Relaxed structures: P42/mnm TiO2(100) on Imm2 SrSi6N8(100)

3 cells of TiO2(100) on 1 of SrSi6N8(100), with [010] along [001]; the film is strained by +4.8% and +4.5% in the plane and −5.2% along its normal. The learned potential PET-MAD placed the film on the substrate, for up to three pairs of terminations. DFT then relaxed up to 6 Å on each side of the interface, with the rest of the substrate held and the rest of the film rigid, and the same atoms of each slab alone.

The interface (40 N, 48 O, 30 Si, 5 Sr and 24 Ti atoms), relaxed in r2SCAN+rVV10:
147
Lattice="4.8067 0 0 0 9.2684 0 0 0 50.4" pbc="T T F"
N 0.351 4.637 6.5
N 3.149 2.546 7.319
Si 4.588 3.321 7.293
Si 4.583 5.946 7.299
N 3.149 6.727 7.319
Si 2.374 3.364 8.595
Si 2.373 5.908 8.595
N 0.699 2.849 8.681
N 0.699 6.42 8.685
Sr 4.745 9.264 8.958
N 3.056 2.812 10.139
N 3.057 6.452 10.142
Si 4.763 3.138 10.287
Si 4.765 6.125 10.29
N 2.616 9.266 10.319
N 0.305 4.631 10.943
Si 2.351 1.507 11.035
Si 2.351 7.758 11.035
N 0.641 1.814 11.191
N 0.641 7.451 11.194
Si 4.715 1.177 12.629
N 3.054 1.702 12.629
Sr 2.403 4.634 12.629
N 3.054 7.567 12.629
Si 4.715 8.091 12.629
N 0.646 1.829 14.061
N 0.646 7.439 14.061
Si 2.349 1.487 14.229
Si 2.349 7.781 14.229
N 0.268 4.634 14.267
N 2.671 0 14.924
Si 4.753 3.147 14.961
Si 4.753 6.121 14.961
N 3.05 2.805 15.13
N 3.05 6.463 15.13
Sr 0 0 16.561
N 0.65 2.933 16.561
Si 2.312 3.457 16.561
Si 2.312 5.812 16.561
N 0.65 6.336 16.561
N 3.05 2.805 17.992
N 3.05 6.463 17.992
N 2.671 0 18.198
Si 4.753 3.147 18.161
Si 4.753 6.121 18.161
Si 2.349 1.487 18.893
N 0.268 4.634 18.855
Si 2.349 7.781 18.893
N 0.646 1.829 19.061
N 0.646 7.439 19.061
Si 4.715 1.177 20.493
N 3.054 1.702 20.493
Sr 2.403 4.634 20.493
N 3.054 7.567 20.493
Si 4.715 8.091 20.493
N 0.648 1.827 21.915
N 0.648 7.44 21.915
N 0.213 4.633 22.017
Si 2.347 1.486 22.101
Si 2.347 7.781 22.101
N 2.658 -0.001 22.828
Si 4.747 3.167 22.768
Si 4.747 6.1 22.768
N 3.052 2.807 22.991
N 3.052 6.46 22.99
N 0.653 3.023 24.355
Si 2.338 3.447 24.445
Si 2.339 5.818 24.445
N 0.654 6.242 24.355
Sr 4.7 9.266 24.537
N 3.065 2.75 25.856
Si 4.732 3.095 25.918
Si 4.732 6.168 25.918
N 3.066 6.513 25.857
O 2.861 9.265 26.296
O 0.598 1.757 26.609
N 0.306 4.632 26.637
O 0.598 7.506 26.61
Ti 2.311 1.518 27.263
Ti 2.31 7.745 27.263
O 1.7 3.073 28.536
Ti 0.774 4.631 28.492
O 1.701 6.188 28.537
O 1.714 9.265 28.495
O 3.642 1.598 28.892
O 3.643 7.665 28.891
O 3.898 4.63 29.225
Ti 2.937 0.002 29.872
Ti 2.982 2.98 29.988
Ti 2.984 6.29 29.985
O 1.829 4.628 30.661
O 2.072 1.528 30.865
O 2.071 7.734 30.865
O 4.457 3.044 31.242
O 4.458 6.215 31.241
O 4.523 9.265 31.159
Ti 0.552 1.535 32.117
Ti 0.552 4.625 32.117
Ti 0.552 7.714 32.117
O 1.441 3.083 33.008
O 1.441 6.173 33.008
O 1.441 9.262 33.008
O 3.842 1.543 33.4
O 3.842 4.632 33.4
O 3.842 7.722 33.4
Ti 2.955 3.081 34.291
Ti 2.955 6.17 34.291
Ti 2.955 9.26 34.291
O 2.067 1.533 35.185
O 2.067 4.622 35.185
O 2.067 7.712 35.185
O 4.473 3.075 35.572
O 4.473 6.165 35.572
O 4.473 9.254 35.572
Ti 0.552 1.535 36.466
Ti 0.552 4.625 36.466
Ti 0.552 7.714 36.466
O 1.441 3.083 37.358
O 1.441 6.173 37.358
O 1.441 9.262 37.358
O 3.842 1.543 37.749
O 3.842 4.632 37.749
O 3.842 7.722 37.749
Ti 2.955 3.081 38.64
Ti 2.955 6.17 38.64
Ti 2.955 9.26 38.64
O 2.149 1.542 39.548
O 2.149 4.631 39.548
O 2.149 7.721 39.548
O 4.537 3.086 39.937
O 4.537 6.176 39.937
O 4.537 9.265 39.937
Ti 0.495 1.542 40.823
Ti 0.495 4.632 40.823
Ti 0.495 7.721 40.823
O 1.529 3.083 41.74
O 1.529 6.173 41.74
O 1.529 9.262 41.74
O 4.068 1.545 42.169
O 4.068 4.635 42.169
O 4.068 7.724 42.169
Ti 2.837 3.076 42.988
Ti 2.837 6.165 42.988
Ti 2.837 9.255 42.988
O 2.4 1.538 43.924
O 2.4 4.627 43.924
O 2.4 7.716 43.924

The strained slab of P42/mnm TiO2(100) alone (48 O and 24 Ti atoms), relaxed in r2SCAN+rVV10:
72
Lattice="4.8067 0 0 0 9.2684 0 0 0 30.24" pbc="T T F"
O 4.793 3.08 6.575
O 4.793 6.17 6.575
O 4.793 9.259 6.575
Ti 0.409 1.534 7.515
Ti 0.409 4.624 7.515
Ti 0.409 7.713 7.515
O 1.615 3.083 8.354
O 1.615 6.172 8.354
O 1.615 9.261 8.354
O 3.898 1.536 8.758
O 3.898 4.626 8.758
O 3.898 7.715 8.758
Ti 2.877 3.08 9.678
Ti 2.877 6.169 9.678
Ti 2.877 9.259 9.678
O 2.117 1.536 10.573
O 2.117 4.626 10.573
O 2.117 7.715 10.573
O 4.526 3.082 10.95
O 4.526 6.171 10.95
O 4.526 9.261 10.95
Ti 0.529 1.532 11.858
Ti 0.529 4.621 11.858
Ti 0.529 7.711 11.858
O 1.417 3.08 12.75
O 1.417 6.17 12.75
O 1.417 9.259 12.75
O 3.819 1.539 13.141
O 3.819 4.629 13.141
O 3.819 7.718 13.141
Ti 2.932 3.078 14.032
Ti 2.932 6.167 14.032
Ti 2.932 9.257 14.032
O 2.044 1.53 14.926
O 2.044 4.619 14.926
O 2.044 7.709 14.926
O 4.449 3.072 15.313
O 4.449 6.161 15.313
O 4.449 9.251 15.313
Ti 0.529 1.532 16.207
Ti 0.529 4.621 16.207
Ti 0.529 7.711 16.207
O 1.417 3.08 17.099
O 1.417 6.17 17.099
O 1.417 9.259 17.099
O 3.819 1.539 17.49
O 3.819 4.629 17.49
O 3.819 7.718 17.49
Ti 2.932 3.078 18.381
Ti 2.932 6.167 18.381
Ti 2.932 9.257 18.381
O 2.126 1.539 19.289
O 2.126 4.628 19.289
O 2.126 7.718 19.289
O 4.514 3.083 19.678
O 4.514 6.173 19.678
O 4.514 9.262 19.678
Ti 0.472 1.539 20.564
Ti 0.472 4.628 20.564
Ti 0.472 7.718 20.564
O 1.505 3.08 21.481
O 1.505 6.17 21.481
O 1.505 9.259 21.481
O 4.045 1.542 21.91
O 4.045 4.631 21.91
O 4.045 7.721 21.91
Ti 2.813 3.072 22.729
Ti 2.813 6.162 22.729
Ti 2.813 9.252 22.729
O 2.377 1.534 23.665
O 2.377 4.624 23.665
O 2.377 7.713 23.665
